Sc4TeSe3Cl4 (Fmm2)

This crystal was built from ScSCl (Pmmn; itself a constructed crystal) by replacing S by Se, then replacing 25% of the Se by Te in an ordered pattern.

The geometry is from HSE06+D3 (VASP, 450 eV cutoff) under symmetry constraints. Single-point runs followed with the hybrid CAM-B3LYP (VASP). Values from r2SCAN+D3(BJ) (VASP) and rev-vdW-DF2 (VASP) follow a separate relaxation.

Computing times, on virtual CPUs of a shared Intel Xeon server
Method | k-points | One run
HSE06+D3 (VASP) | 3×3×3 | 14 min on 16 CPUs
rev-vdW-DF2 (VASP) | 4×4×4 | 3.8 min on 8 CPUs
r2SCAN+D3(BJ) (VASP) | 4×4×4 | 4.3 min on 2 CPUs
CAM-B3LYP (VASP) | 2×2×2 | 6.8 min on 6 CPUs
One run is the wall time to compute the 12-atom cell from scratch, at fixed geometry with those k-points, plus any analysis of its bands, orbitals and charges, which differs between methods. Semilocal runs correct the energies, forces and stresses of HSE06+D3 (VASP) for a coarse k-mesh, and a single run's time leaves them out.

Spin-orbit coupling is left out of the properties listed below, though the crystal holds Te. HSE06+D3 (VASP): In tests on layered crystals, this functional mostly had a layer's own lattice within 1%, but put the layers 2 to 3% too far apart. CAM-B3LYP is a long-range-corrected hybrid that was made for molecules, and leaves out a solid's screening. CAM-B3LYP typically makes a semiconductor's gap 2.5 eV too wide. The HSE06+D3 k-mesh is coarse, which can put its gap about 0.05 eV off.

Method | Band gap (eV) | Formation energy (eV/atom) | Volume per atom (Å³) | Harmonic-mean electron mass (m_e)
HSE06+D3 | 1.90 | n/a | 26.30 | n/a
r2SCAN+D3(BJ) | 1.29 | −2.103 | 25.61 | 1.397
CAM-B3LYP | 4.66 | n/a | n/a | n/a
rev-vdW-DF2 | 0.87 | −1.900 | 25.57 | n/a

In HSE06+D3 the gap is indirect.

Its HSE06+D3 energy of mixing from ScSeCl and ScTeCl in the Pmmn structure is +12 meV/atom.

The crystal is orthorhombic (Fmm2). Its primitive cell in extended XYZ format, in Å:
12
Lattice="-3.7765 5.4761 0 -3.7765 -5.4761 0 3.7765 0 7.6313" pbc="T T T"
Te -3.777 -2.738 1.046
Se -3.777 2.738 0.821
Se 1.888 0 6.769
Se -1.888 0 6.769
Cl 0 2.738 4.87
Cl 0 -2.738 4.885
Cl -5.665 0 2.733
Cl -1.888 0 2.733
Sc 0 -0.096 1.068
Sc -3.777 0.096 1.068
Sc -1.898 -2.738 6.513
Sc -1.878 2.738 6.513

Sc has 2 Cl at 2.50 to 2.52, 3 Se at 2.65 to 2.75 and 1 Te at 2.83 to 2.88 Å.